Relaxed structures from a DFT study of the reaction SiHCl3(g) → SiCl3* + H* (dissociative adsorption) at the two atoms of one dimer (bare Ge and bare Ge) on otherwise H-covered Si(001)-2×1

They can include metastable forms and reference structures, such as a clean host or a free molecule. Learned potentials proposed many of the starting structures, and made any amorphous part.

A slab (Cl3Ge2H47Si111), relaxed in r2SCAN+rVV10 with the first 64 atoms held:
163
Lattice="15.3748 0 0 0 15.3748 0 0 0 25" pbc="T T F"
H 1.922 0.789 6
H 5.766 0.789 6
H 9.609 0.789 6
H 13.453 0.789 6
H 1.922 3.055 6
H 5.766 3.055 6
H 9.609 3.055 6
H 13.453 3.055 6
H 1.922 4.633 6
H 5.766 4.633 6
H 9.609 4.633 6
H 13.453 4.633 6
H 1.922 6.899 6
H 5.766 6.899 6
H 9.609 6.899 6
H 13.453 6.899 6
H 1.922 8.476 6
H 5.766 8.476 6
H 9.609 8.476 6
H 13.453 8.476 6
H 1.922 10.742 6
H 5.766 10.742 6
H 9.609 10.742 6
H 13.453 10.742 6
H 1.922 12.32 6
H 5.766 12.32 6
H 9.609 12.32 6
H 13.453 12.32 6
H 1.922 14.586 6
H 5.766 14.586 6
H 9.609 14.586 6
H 13.453 14.586 6
Si 1.922 1.922 6.968
Si 5.766 1.922 6.968
Si 9.609 1.922 6.968
Si 13.453 1.922 6.968
Si 1.922 5.766 6.968
Si 5.766 5.766 6.968
Si 9.609 5.766 6.968
Si 13.453 5.766 6.968
Si 1.922 9.609 6.968
Si 5.766 9.609 6.968
Si 9.609 9.609 6.968
Si 13.453 9.609 6.968
Si 1.922 13.453 6.968
Si 5.766 13.453 6.968
Si 9.609 13.453 6.968
Si 13.453 13.453 6.968
Si 0 1.922 8.327
Si 3.844 1.922 8.327
Si 7.687 1.922 8.327
Si 11.531 1.922 8.327
Si 0 5.766 8.327
Si 3.844 5.766 8.327
Si 7.687 5.766 8.327
Si 11.531 5.766 8.327
Si 0 9.609 8.327
Si 3.844 9.609 8.327
Si 7.687 9.609 8.327
Si 11.531 9.609 8.327
Si 0 13.453 8.327
Si 3.844 13.453 8.327
Si 7.687 13.453 8.327
Si 11.531 13.453 8.327
Si 3.879 0 9.685
Si 7.655 0 9.684
Si 11.567 0 9.681
Si 15.345 0 9.681
Si 3.874 3.843 9.683
Si 7.652 3.844 9.685
Si 11.562 3.844 9.684
Si 15.34 3.844 9.683
Si 3.876 7.687 9.686
Si 7.659 7.687 9.687
Si 11.566 7.687 9.686
Si 15.341 7.687 9.684
Si 3.874 11.532 9.683
Si 7.652 11.531 9.685
Si 11.562 11.531 9.684
Si 15.34 11.531 9.683
Si 1.924 0 10.958
Si 9.612 0 10.953
Si 1.92 3.843 10.957
Si 9.605 3.842 10.958
Si 1.922 7.687 10.96
Si 9.612 7.687 10.965
Si 1.92 11.532 10.957
Si 9.605 11.532 10.959
Si 5.768 0 11.129
Si 13.458 0 11.119
Si 5.762 3.841 11.127
Si 13.451 3.844 11.123
Si 5.769 7.687 11.128
Si 13.456 7.687 11.128
Si 5.762 11.534 11.127
Si 13.451 11.53 11.123
Si 1.923 1.922 12.273
Si 9.616 1.919 12.27
Si 1.92 5.763 12.275
Si 9.647 5.765 12.285
Si 1.919 9.612 12.274
Si 9.646 9.609 12.286
Si 1.923 13.453 12.273
Si 9.616 13.456 12.27
Si 5.768 1.922 12.533
Si 13.457 1.919 12.518
Si 5.752 5.766 12.53
Si 13.438 5.762 12.525
Si 5.752 9.609 12.53
Si 13.438 9.613 12.525
Si 5.768 13.452 12.533
Si 13.457 13.455 12.518
Si 0.109 1.921 13.764
Si 3.734 1.922 13.769
Si 7.807 1.916 13.766
Si 11.432 1.921 13.759
Si 7.786 5.705 13.763
Si 0.095 5.761 13.753
Si 3.724 5.766 13.781
Si 11.435 5.823 13.804
Si 0.096 9.614 13.753
Si 3.724 9.609 13.78
Si 11.436 9.552 13.804
Si 7.785 9.67 13.764
Si 0.109 13.454 13.764
Si 3.734 13.453 13.77
Si 7.807 13.459 13.766
Si 11.432 13.454 13.759
Ge 8.755 7.687 14.675
Si 0.716 0 14.985
Si 3.124 0 14.988
Si 8.419 0 14.989
Si 10.828 0 14.981
Si 0.707 3.845 14.983
Si 3.115 3.84 14.991
Si 8.456 3.818 14.993
Si 10.862 3.856 14.969
Si 0.683 7.688 14.967
Si 3.082 7.688 14.984
Si 0.708 11.529 14.983
Si 3.116 11.535 14.991
Si 10.861 11.519 14.969
Si 8.456 11.557 14.993
Ge 11.141 7.687 15.388
H 0.179 0 16.378
H 3.659 0.001 16.382
H 7.883 0 16.382
H 11.364 0 16.374
H 0.171 3.844 16.376
H 3.644 3.832 16.388
H 7.918 3.827 16.384
H 11.375 3.829 16.372
H 0.153 7.687 16.362
H 3.554 7.691 16.395
H 0.171 11.53 16.376
H 3.645 11.542 16.388
H 7.916 11.547 16.384
H 11.374 11.546 16.372
H 8.073 7.668 16.811
Cl 5.805 6.006 17.351
Cl 5.825 9.346 17.378
Si 6.901 7.666 17.729
Cl 7.577 7.646 19.634

A slab (Cl3Ge2H47Si111), relaxed in r2SCAN+rVV10 with the first 64 atoms held:
163
Lattice="15.3748 0 0 0 15.3748 0 0 0 25" pbc="T T F"
H 1.922 0.789 6
H 5.766 0.789 6
H 9.609 0.789 6
H 13.453 0.789 6
H 1.922 3.055 6
H 5.766 3.055 6
H 9.609 3.055 6
H 13.453 3.055 6
H 1.922 4.633 6
H 5.766 4.633 6
H 9.609 4.633 6
H 13.453 4.633 6
H 1.922 6.899 6
H 5.766 6.899 6
H 9.609 6.899 6
H 13.453 6.899 6
H 1.922 8.476 6
H 5.766 8.476 6
H 9.609 8.476 6
H 13.453 8.476 6
H 1.922 10.742 6
H 5.766 10.742 6
H 9.609 10.742 6
H 13.453 10.742 6
H 1.922 12.32 6
H 5.766 12.32 6
H 9.609 12.32 6
H 13.453 12.32 6
H 1.922 14.586 6
H 5.766 14.586 6
H 9.609 14.586 6
H 13.453 14.586 6
Si 1.922 1.922 6.968
Si 5.766 1.922 6.968
Si 9.609 1.922 6.968
Si 13.453 1.922 6.968
Si 1.922 5.766 6.968
Si 5.766 5.766 6.968
Si 9.609 5.766 6.968
Si 13.453 5.766 6.968
Si 1.922 9.609 6.968
Si 5.766 9.609 6.968
Si 9.609 9.609 6.968
Si 13.453 9.609 6.968
Si 1.922 13.453 6.968
Si 5.766 13.453 6.968
Si 9.609 13.453 6.968
Si 13.453 13.453 6.968
Si 0 1.922 8.327
Si 3.844 1.922 8.327
Si 7.687 1.922 8.327
Si 11.531 1.922 8.327
Si 0 5.766 8.327
Si 3.844 5.766 8.327
Si 7.687 5.766 8.327
Si 11.531 5.766 8.327
Si 0 9.609 8.327
Si 3.844 9.609 8.327
Si 7.687 9.609 8.327
Si 11.531 9.609 8.327
Si 0 13.453 8.327
Si 3.844 13.453 8.327
Si 7.687 13.453 8.327
Si 11.531 13.453 8.327
Si 3.878 0 9.685
Si 7.656 0 9.684
Si 11.567 -0.001 9.681
Si 15.344 0 9.681
Si 3.873 3.843 9.684
Si 7.653 3.844 9.685
Si 11.564 3.845 9.685
Si 15.34 3.845 9.686
Si 3.875 7.686 9.685
Si 7.66 7.687 9.686
Si 11.568 7.686 9.686
Si 15.34 7.687 9.685
Si 3.872 11.532 9.682
Si 7.653 11.531 9.682
Si 11.565 11.531 9.684
Si 15.338 11.531 9.683
Si 1.923 0 10.957
Si 1.921 3.846 10.96
Si 9.606 3.842 10.959
Si 1.921 7.686 10.96
Si 9.612 7.684 10.964
Si 1.919 11.533 10.956
Si 9.607 11.535 10.955
Si 9.613 15.372 10.953
Si 5.768 0 11.127
Si 13.457 -0.001 11.121
Si 5.762 3.84 11.124
Si 13.452 3.848 11.13
Si 5.769 7.684 11.124
Si 13.455 7.688 11.132
Si 5.762 11.537 11.12
Si 13.452 11.528 11.128
Si 1.923 1.922 12.273
Si 9.618 1.917 12.268
Si 1.923 5.767 12.281
Si 9.647 5.764 12.289
Si 1.916 9.612 12.27
Si 9.651 9.611 12.276
Si 1.922 13.454 12.274
Si 9.614 13.454 12.273
Si 5.768 1.921 12.53
Si 13.456 1.919 12.519
Si 5.752 5.763 12.528
Si 13.439 5.768 12.537
Si 5.751 9.611 12.514
Si 13.439 9.61 12.534
Si 5.767 13.453 12.531
Si 13.455 13.454 12.522
Si 7.785 9.67 13.738
Si 0.108 1.921 13.764
Si 3.734 1.921 13.767
Si 7.807 1.912 13.759
Si 11.432 1.92 13.761
Si 7.783 5.699 13.763
Si 0.102 5.768 13.765
Si 3.731 5.767 13.787
Si 11.43 5.825 13.815
Si 0.102 9.611 13.761
Si 3.727 9.614 13.764
Si 11.429 9.552 13.808
Si 0.109 13.453 13.766
Si 3.734 13.454 13.768
Si 7.803 13.456 13.768
Si 11.428 13.452 13.763
Ge 8.737 7.69 14.669
Si 0.717 0 14.985
Si 3.125 0.001 14.988
Si 8.416 -0.001 14.987
Si 10.825 0 14.982
Si 0.708 3.844 14.983
Si 3.114 3.837 14.99
Si 8.455 3.809 14.99
Si 10.859 3.853 14.973
Si 0.707 7.691 14.983
Si 3.113 7.699 14.989
Si 0.714 11.53 14.985
Si 3.123 11.534 14.987
Si 8.443 11.546 14.989
Si 10.851 11.517 14.973
Ge 11.121 7.693 15.4
H 0.181 0.001 16.379
H 3.661 0.002 16.381
H 7.878 0.003 16.38
H 11.359 0.001 16.376
H 0.175 3.84 16.378
H 3.635 3.817 16.389
H 7.914 3.799 16.379
H 11.368 3.824 16.377
H 0.176 7.693 16.378
H 3.633 7.73 16.387
H 0.18 11.531 16.379
H 3.661 11.528 16.38
H 7.887 11.512 16.375
H 11.362 11.541 16.376
H 7.532 7.87 16.59
Cl 5.766 5.748 17.365
Si 7.203 7.1 17.821
Cl 8.872 6.161 18.464
Cl 6.524 8.406 19.208

A slab (Cl3Ge2H47Si111), relaxed in r2SCAN+rVV10 with the first 64 atoms held:
163
Lattice="15.3748 0 0 0 15.3748 0 0 0 25" pbc="T T F"
H 1.922 0.789 6
H 5.766 0.789 6
H 9.609 0.789 6
H 13.453 0.789 6
H 1.922 3.055 6
H 5.766 3.055 6
H 9.609 3.055 6
H 13.453 3.055 6
H 1.922 4.633 6
H 5.766 4.633 6
H 9.609 4.633 6
H 13.453 4.633 6
H 1.922 6.899 6
H 5.766 6.899 6
H 9.609 6.899 6
H 13.453 6.899 6
H 1.922 8.476 6
H 5.766 8.476 6
H 9.609 8.476 6
H 13.453 8.476 6
H 1.922 10.742 6
H 5.766 10.742 6
H 9.609 10.742 6
H 13.453 10.742 6
H 1.922 12.32 6
H 5.766 12.32 6
H 9.609 12.32 6
H 13.453 12.32 6
H 1.922 14.586 6
H 5.766 14.586 6
H 9.609 14.586 6
H 13.453 14.586 6
Si 1.922 1.922 6.968
Si 5.766 1.922 6.968
Si 9.609 1.922 6.968
Si 13.453 1.922 6.968
Si 1.922 5.766 6.968
Si 5.766 5.766 6.968
Si 9.609 5.766 6.968
Si 13.453 5.766 6.968
Si 1.922 9.609 6.968
Si 5.766 9.609 6.968
Si 9.609 9.609 6.968
Si 13.453 9.609 6.968
Si 1.922 13.453 6.968
Si 5.766 13.453 6.968
Si 9.609 13.453 6.968
Si 13.453 13.453 6.968
Si 0 1.922 8.327
Si 3.844 1.922 8.327
Si 7.687 1.922 8.327
Si 11.531 1.922 8.327
Si 0 5.766 8.327
Si 3.844 5.766 8.327
Si 7.687 5.766 8.327
Si 11.531 5.766 8.327
Si 0 9.609 8.327
Si 3.844 9.609 8.327
Si 7.687 9.609 8.327
Si 11.531 9.609 8.327
Si 0 13.453 8.327
Si 3.844 13.453 8.327
Si 7.687 13.453 8.327
Si 11.531 13.453 8.327
Si 3.875 0 9.683
Si 7.65 0 9.682
Si 11.562 0 9.684
Si 15.342 0 9.684
Si 3.88 3.844 9.685
Si 7.653 3.845 9.685
Si 11.565 3.844 9.683
Si 15.346 3.843 9.682
Si 3.88 7.687 9.685
Si 7.65 7.687 9.687
Si 11.558 7.687 9.685
Si 15.344 7.687 9.684
Si 3.88 11.53 9.685
Si 7.653 11.53 9.685
Si 11.565 11.531 9.683
Si 15.346 11.532 9.682
Si 1.921 0 10.959
Si 9.605 0 10.953
Si 1.924 3.844 10.958
Si 9.611 3.841 10.957
Si 1.924 7.687 10.959
Si 9.605 7.687 10.964
Si 1.924 11.531 10.958
Si 9.611 11.534 10.957
Si 5.762 0 11.125
Si 13.452 0 11.125
Si 5.766 3.848 11.131
Si 13.456 3.838 11.12
Si 5.764 7.688 11.135
Si 13.45 7.687 11.119
Si 5.766 11.527 11.132
Si 13.456 11.537 11.119
Si 1.921 1.922 12.275
Si 9.602 1.919 12.271
Si 1.925 5.765 12.274
Si 9.568 5.764 12.282
Si 1.925 9.609 12.275
Si 9.567 9.611 12.282
Si 1.921 13.453 12.274
Si 9.602 13.456 12.27
Si 5.764 1.921 12.525
Si 13.452 1.921 12.528
Si 5.779 5.766 12.54
Si 13.466 5.763 12.515
Si 5.779 9.609 12.541
Si 13.467 9.611 12.515
Si 5.764 13.453 12.525
Si 13.452 13.454 12.528
Si 11.436 5.702 13.745
Si 11.435 9.674 13.744
Si 0.108 1.921 13.768
Si 3.734 1.922 13.768
Si 7.791 1.923 13.767
Si 11.416 1.915 13.761
Si 0.113 5.764 13.769
Si 3.738 5.767 13.767
Si 7.79 5.822 13.814
Si 0.113 9.611 13.769
Si 3.738 9.608 13.768
Si 7.791 9.551 13.816
Si 0.108 13.453 13.768
Si 3.734 13.453 13.768
Si 7.792 13.451 13.767
Si 11.416 13.461 13.759
Ge 10.488 7.688 14.667
Si 0.717 0 14.988
Si 3.125 0 14.987
Si 8.398 0 14.984
Si 10.806 0 14.986
Si 0.718 3.842 14.989
Si 3.127 3.845 14.987
Si 10.781 3.819 14.989
Si 8.373 3.856 14.979
Si 0.718 7.687 14.987
Si 3.127 7.687 14.989
Si 0.718 11.533 14.989
Si 3.127 11.53 14.987
Si 8.374 11.518 14.98
Si 10.783 11.557 14.988
Ge 8.102 7.686 15.401
H 0.18 -0.001 16.381
H 3.659 0 16.381
H 7.866 0 16.379
H 11.347 0 16.377
H 0.18 3.845 16.381
H 3.659 3.843 16.382
H 7.864 3.83 16.383
H 11.348 3.832 16.369
H 0.176 7.687 16.379
H 3.656 7.687 16.385
H 0.179 11.529 16.381
H 3.659 11.533 16.382
H 7.866 11.545 16.385
H 11.353 11.546 16.366
H 11.627 7.709 16.554
Si 11.377 7.734 18.023
Cl 10.396 6.045 18.537
Cl 10.283 9.373 18.469
Cl 13.185 7.816 18.93
